Relaxed crystal structures

Ba2O (P4/nmm), relaxed in r2SCAN+rVV10:
{"group": "P4/nmm", "origin": 2, "cell": {"a": 5.083, "c": 9.49}, "sites": [["Ba", "2a", 0.75, 0.25, 0], ["Ba", "2c", 0.25, 0.25, 0.3463], ["O", "2c", 0.25, 0.25, 0.0896]]}

Al2O (P-3m1), relaxed in r2SCAN+rVV10:
{"group": "P-3m1", "cell": {"a": 2.835, "c": 10.484}, "sites": [["Al", "1a", 0, 0, 0], ["O", "2d", "1/3", "2/3", 0.0931], ["Al", "2d", "1/3", "2/3", 0.2786], ["Al", "1b", 0, 0, 0.5]]}

Sc2O (P-3m1), relaxed in r2SCAN+rVV10:
{"group": "P-3m1", "cell": {"a": 3.171, "c": 5.261}, "sites": [["O", "1a", 0, 0, 0], ["Sc", "2d", "1/3", "2/3", 0.2471]]}
